Relaxed point defects in Li4Ca4Si2S5 (P-3m1)

Each is one defect in a periodic cell, named by the atoms that it adds and removes. Nearby atoms may have rearranged, and its site needn't be the most stable one. Unless it was free, the lattice is the bulk crystal's, which may come from another functional.

One S vacancy (Ca28Li28S34Si14), relaxed in r2SCAN:
104
Lattice="-7.9241 -6.8625 0 5.9431 17.1562 0 1.981 3.4312 -22.0952" pbc="T T T"
Si -3.962 2.288 -21.559
Si 0 2.29 -21.567
Si -1.98 5.721 -21.567
Si 1.983 5.719 -21.567
Si -0.001 9.152 -21.567
Si 1.98 12.581 -21.567
Si 3.963 16.013 -21.567
Li -1.976 1.141 -20.114
Li 0.001 4.578 -20.118
Li -1.981 8.007 -20.119
Li 1.975 8.003 -20.114
Li -0.003 11.438 -20.118
Li 3.962 11.444 -20.114
Li 1.982 14.867 -20.118
Li -3.962 2.288 -18.58
Li 0.001 2.289 -18.576
Li -1.98 5.72 -18.577
Li 1.982 5.718 -18.576
Li -0.001 9.151 -18.577
Li 1.98 12.582 -18.576
Li 3.962 16.011 -18.577
S -1.981 1.144 -17.702
S 0 4.576 -17.702
S -1.981 8.007 -17.702
S 1.981 8.007 -17.702
S 0 11.438 -17.702
S 3.962 11.438 -17.702
S 1.981 14.869 -17.702
Ca -5.943 -3.431 -16.033
Ca -3.962 0 -16.033
Ca -1.981 3.432 -16.033
Ca 0 6.863 -16.033
Ca 1.981 10.294 -16.033
Ca 3.962 13.725 -16.033
Ca 5.943 17.156 -16.033
S -3.962 2.288 -14.368
S 0 2.288 -14.368
S -1.981 5.719 -14.368
S 1.981 5.719 -14.368
S 0 9.15 -14.368
S 1.981 12.581 -14.368
S 3.962 16.013 -14.368
Ca -3.962 -2.287 -12.707
Ca -1.981 1.144 -12.707
Ca 0 4.575 -12.707
Ca -1.981 8.006 -12.707
Ca 1.981 8.006 -12.707
Ca 0 11.438 -12.707
Ca 3.962 11.437 -12.707
S -5.943 -3.431 -11.042
S -3.962 0 -11.042
S -1.981 3.431 -11.043
S 0 6.863 -11.042
S 1.981 10.294 -11.043
S 3.962 13.725 -11.043
S 5.943 17.156 -11.042
Ca -3.962 2.289 -9.381
Ca -0.001 2.287 -9.382
Ca -1.982 5.718 -9.381
Ca 1.981 5.719 -9.381
Ca 0 9.15 -9.382
Ca 1.982 12.581 -9.381
Ca 3.962 16.012 -9.382
S -3.965 -2.286 -7.715
S -1.982 1.143 -7.716
S 0.003 4.576 -7.715
S -1.98 8.006 -7.716
S 1.981 8.003 -7.715
S 0 11.439 -7.716
S 3.962 11.437 -7.718
Ca -5.943 -3.441 -6.068
Ca -3.954 0.005 -6.068
Ca -1.98 3.433 -6.052
Ca -0.008 6.866 -6.068
Ca 1.982 10.292 -6.052
Ca 3.959 13.725 -6.052
Ca 5.943 17.156 -6.05
S -1.992 -1.144 -4.39
S -3.969 2.278 -4.391
S 0.005 2.297 -4.39
S -1.97 5.717 -4.391
S 0.006 9.14 -4.39
S 1.976 12.592 -4.391
Li -3.999 -2.266 -3.522
Li -1.982 1.146 -3.51
Li 0.037 4.596 -3.522
Li -1.982 8.004 -3.511
Li 1.981 7.962 -3.523
Li 0.003 11.437 -3.511
Li 3.962 11.437 -3.509
Li -1.999 -1.15 -1.98
Li -3.977 2.276 -1.98
Li 0.005 2.306 -1.98
Li -1.964 5.711 -1.98
Li 1.982 5.717 -1.959
Li 0.014 9.135 -1.98
Li 1.979 12.599 -1.98
Si -3.966 -2.286 -0.527
Si -1.98 1.144 -0.533
Si 0.003 4.576 -0.527
Si -1.983 8.005 -0.533
Si 1.981 8 -0.527
Si 0.001 11.434 -0.533
Si 3.962 11.436 -0.535
